Relaxed point defects in BeSnSb2 (I-42d)

Each is one defect in a periodic cell, named by the atoms that it adds and removes. Nearby atoms may have rearranged, and its site needn't be the most stable one. Unless it was free, the lattice is the bulk crystal's, which may come from another functional.

Sn in place of one Be atom (Be11Sb24Sn13, charge +2), loosely relaxed in r2SCAN:
48
Lattice="3.0392 -9.1176 -6.0989 3.0392 9.1176 -6.0989 9.1176 -3.0392 6.0989" pbc="T T T"
Be 6.121 -3.1 -9.106
Sn 9.189 -0.049 -9.062
Be 6.041 3.103 -9.104
Sb 4.565 -4.249 -7.584
Sb 7.58 -1.833 -7.596
Sb 4.579 1.841 -7.605
Sn 6.173 -6.033 -6.126
Be 9.12 -3.032 -6.112
Sn 6.093 0.017 -6.086
Sn 12.126 0.055 -6.049
Sn 6.091 6.009 -6.046
Sb 4.272 -1.524 -4.597
Sb 10.308 -1.52 -4.583
Sb 7.916 1.532 -4.573
Sb 4.219 4.523 -4.563
Sb 7.937 -4.521 -4.548
Sb 4.442 -7.429 -4.383
Sb 13.787 -4.728 -4.396
Be 9.129 -6.076 -3.066
Be 3.101 0.042 -3.124
Be 9.105 -0.007 -3.071
Sn 6.078 3.033 -3.059
Sn 12.085 2.974 -3.112
Be 9.046 6.013 -3.137
Sn 6.077 -3.027 -3.042
Sn 12.08 -2.982 -2.966
Sb 10.457 -10.783 -1.722
Sb 1.678 -1.383 -1.709
Sb 7.622 -7.256 -1.512
Sb 4.569 -4.864 -1.505
Sb 10.603 -4.876 -1.495
Sb 7.603 -1.208 -1.532
Sb 4.568 1.195 -1.53
Sb 10.621 1.173 -1.524
Sb 7.574 4.887 -1.542
Sn 9.041 2.995 -0.073
Sn 12.152 -12.149 -0.003
Be 6.075 -6.093 -0.024
Be 12.156 -6.058 -0.012
Sn 9.096 -3.035 0.002
Be 6.085 -0.013 -0.03
Be 12.156 -0.011 -0.018
Sb 10.969 -7.583 1.515
Sb 7.269 -4.572 1.491
Sb 4.857 -1.514 1.492
Sb 10.943 -1.523 1.5
Sb 7.251 1.511 1.507
Sn 9.167 0.072 2.982

Sb in place of one Sn atom (Be24Sb49Sn23, charge +1), relaxed in r2SCAN:
96
Lattice="-9.1176 -9.1176 -6.0989 9.1176 -9.1176 -6.0989 6.0784 -6.0784 12.1979" pbc="T T T"
Sb 1.206 -16.719 -10.683
Be 0.024 -15.203 -9.148
Sb -1.545 -16.391 -7.641
Sb 1.528 -13.983 -7.631
Be 3.046 -21.278 -6.077
Be 3.043 -15.192 -6.12
Sn -6.07 -12.162 -6.097
Sn 0.008 -12.153 -6.101
Sn 6.069 -12.172 -6.106
Be 3.045 -9.121 -6.099
Sb 4.259 -19.758 -4.572
Sb 1.848 -16.694 -4.556
Sb -1.832 -13.665 -4.576
Sb 4.24 -13.688 -4.563
Sb -4.238 -10.643 -4.578
Sb 1.836 -10.636 -4.575
Sb 7.907 -10.647 -4.586
Sb -1.832 -7.597 -4.574
Sb 4.244 -7.592 -4.574
Sn 6.084 -15.205 -3.053
Be 3.035 -12.16 -3.052
Sn -6.061 -9.097 -3.066
Sn 6.065 -9.143 -3.066
Be -3.032 -6.077 -3.051
Be 3.039 -18.263 -3.047
Sn -0.02 -15.185 -3.033
Be -3.038 -12.154 -3.044
Be 9.094 -12.157 -3.048
Sn 0.004 -9.114 -3.049
Be 3.037 -6.08 -3.048
Sb 1.521 -19.444 -1.514
Sb 4.554 -17.031 -1.532
Sb -4.567 -13.358 -1.532
Sb 1.524 -13.363 -1.522
Sb 7.597 -13.376 -1.522
Sb -1.513 -10.952 -1.528
Sb 4.551 -10.955 -1.522
Sb 10.666 -10.969 -1.547
Sb -4.547 -7.284 -1.521
Sb 1.518 -7.278 -1.521
Sb -1.511 -4.875 -1.526
Sb 4.57 -4.879 -1.536
Be 0.005 -18.23 0.005
Be 6.074 -18.245 0.001
Sn 3.05 -15.192 -0.001
Sn 9.116 -15.208 0.003
Be -0.002 -12.159 -0.002
Be 6.08 -12.163 -0.018
Sn -3.029 -9.12 0.001
Sn 3.03 -9.118 0
Sb 9.122 -9.12 0.002
Be 0.004 -6.069 0.008
Be 6.073 -6.075 0.02
Be 0.003 -0.008 -0.007
Sb 4.869 -19.769 1.533
Sb 1.214 -16.709 1.526
Sb 7.277 -16.721 1.525
Sb -1.203 -13.681 1.522
Sb 4.882 -13.67 1.533
Sb 10.954 -13.691 1.523
Sb 7.274 -10.661 1.544
Sb 1.202 -10.642 1.525
Sb -1.197 -7.599 1.523
Sb 4.864 -7.599 1.521
Sb 1.215 -4.549 1.539
Sn 3.045 -18.233 3.047
Sn 9.127 -18.234 3.036
Sn 3.038 -12.158 3.048
Be 0 -9.122 3.05
Be 6.08 -9.097 3.049
Be 0.002 -15.198 3.051
Be 6.08 -15.201 3.053
Be 12.159 -15.206 3.054
Sn -3.028 -12.161 3.054
Sn 9.142 -12.175 3.066
Sn 3.038 -6.083 3.057
Sb -1.513 -16.409 4.574
Sb 4.558 -16.402 4.579
Sb 10.636 -16.408 4.575
Sb 1.522 -13.992 4.572
Sb 7.597 -13.997 4.577
Sb 13.683 -13.997 4.568
Sb -1.52 -10.323 4.576
Sb 4.571 -10.332 4.563
Sb 1.522 -7.921 4.575
Sb 7.593 -7.909 4.584
Be 3.041 -15.191 6.098
Sn 0.004 -12.154 6.096
Sn 6.083 -12.158 6.102
Sn 12.165 -12.167 6.099
Be 3.052 -9.119 6.091
Sn 6.069 -6.071 6.109
Sb 1.844 -10.641 7.616
Sb 7.916 -10.635 7.621
Sb 4.246 -7.603 7.627
Sn 6.083 -9.118 9.149

Be in place of one Sn atom (Be25Sb48Sn23, charge -2), relaxed in r2SCAN:
96
Lattice="-9.1176 -9.1176 -6.0989 9.1176 -9.1176 -6.0989 6.0784 -6.0784 12.1979" pbc="T T T"
Sb 1.206 -16.726 -10.637
Be -0.047 -15.251 -9.081
Sb 1.521 -14.016 -7.612
Sb -1.331 -16.579 -7.431
Be 2.999 -15.275 -6.06
Be -2.953 -15.235 -6.134
Sn -0.006 -12.17 -6.093
Sn 6.068 -12.16 -6.067
Be -3.052 -9.124 -6.083
Be 9.117 -9.122 -6.08
Sb 1.658 -16.9 -4.769
Sb 4.216 -19.753 -4.585
Sb -1.825 -13.693 -4.554
Sb 4.221 -13.712 -4.574
Sb 1.836 -10.631 -4.586
Sb -1.829 -7.593 -4.573
Sb -4.277 -10.627 -4.547
Sb 7.903 -10.633 -4.547
Sb 4.276 -7.608 -4.547
Be 2.978 -18.19 -3.113
Sn 0.062 -15.264 -3.127
Be 3.041 -12.161 -3.052
Sn 6.08 -15.194 -3.029
Be -3.047 -12.163 -3.049
Be 9.162 -12.097 -2.982
Sn -6.145 -9.179 -2.966
Sn 0.008 -9.115 -3.043
Sn 6.147 -9.059 -2.968
Be -3.042 -6.079 -3.04
Be 3.047 -6.078 -3.044
Sb 1.507 -19.443 -1.552
Sb 1.511 -13.393 -1.552
Sb 4.532 -17.044 -1.546
Sb -4.596 -13.339 -1.519
Sb 7.596 -13.338 -1.513
Sb -1.52 -10.951 -1.525
Sb 4.574 -10.947 -1.545
Sb -4.579 -7.29 -1.537
Sb 1.521 -7.278 -1.508
Sb -1.523 -4.868 -1.513
Sb 4.593 -4.9 -1.514
Sb 10.448 -10.775 -1.331
Be -0.001 -18.225 -0.017
Be 6.055 -18.246 0.001
Sn -3.043 -15.189 -0.031
Sn 3.061 -15.181 0.002
Sn 9.119 -15.182 0.005
Be 0.007 -12.174 -0.013
Be 6.119 -12.074 0.034
Be 12.074 -12.116 -0.039
Sn -3.054 -9.114 -0.002
Sn 3.061 -9.122 -0.002
Be 9.119 -9.118 0.004
Be 0.003 -6.061 0.023
Sn 3.055 -3.063 0.007
Sb 7.459 -10.455 1.332
Sb 1.214 -16.706 1.52
Sb 7.276 -16.713 1.521
Sb -1.215 -13.683 1.521
Sb 10.944 -13.661 1.538
Sb 4.903 -13.645 1.517
Sb 1.214 -10.644 1.515
Sb -1.215 -7.601 1.528
Sb 4.902 -7.599 1.514
Sb 4.878 -19.781 1.55
Sb 1.2 -4.531 1.561
Sn 3.049 -12.159 3.05
Sn -3.05 -12.149 3.037
Sn 9.062 -12.089 2.968
Be 6.139 -9.167 2.983
Be 0.003 -9.126 3.049
Sn 3.051 -6.082 3.035
Sn 3.038 -18.24 3.051
Sn 9.106 -18.239 3.058
Be -0.004 -15.201 3.053
Be 6.076 -15.187 3.058
Be 12.158 -15.192 3.051
Sb 4.584 -10.316 4.546
Sb 7.603 -7.904 4.541
Sb -1.516 -16.414 4.588
Sb 4.553 -16.405 4.582
Sb 10.641 -16.408 4.577
Sb 1.52 -13.987 4.577
Sb 7.625 -13.964 4.551
Sb 13.682 -13.987 4.581
Sb -1.521 -10.33 4.58
Sb 1.523 -7.906 4.571
Be 9.132 -15.176 6.099
Sn -0.011 -12.169 6.118
Sn 6.084 -12.158 6.086
Sn 12.144 -12.144 6.097
Be 3.056 -9.122 6.085
Sb 1.835 -10.633 7.62
Sb 7.915 -10.636 7.619
Sb 4.251 -7.592 7.619
Sn 6.081 -9.119 9.149
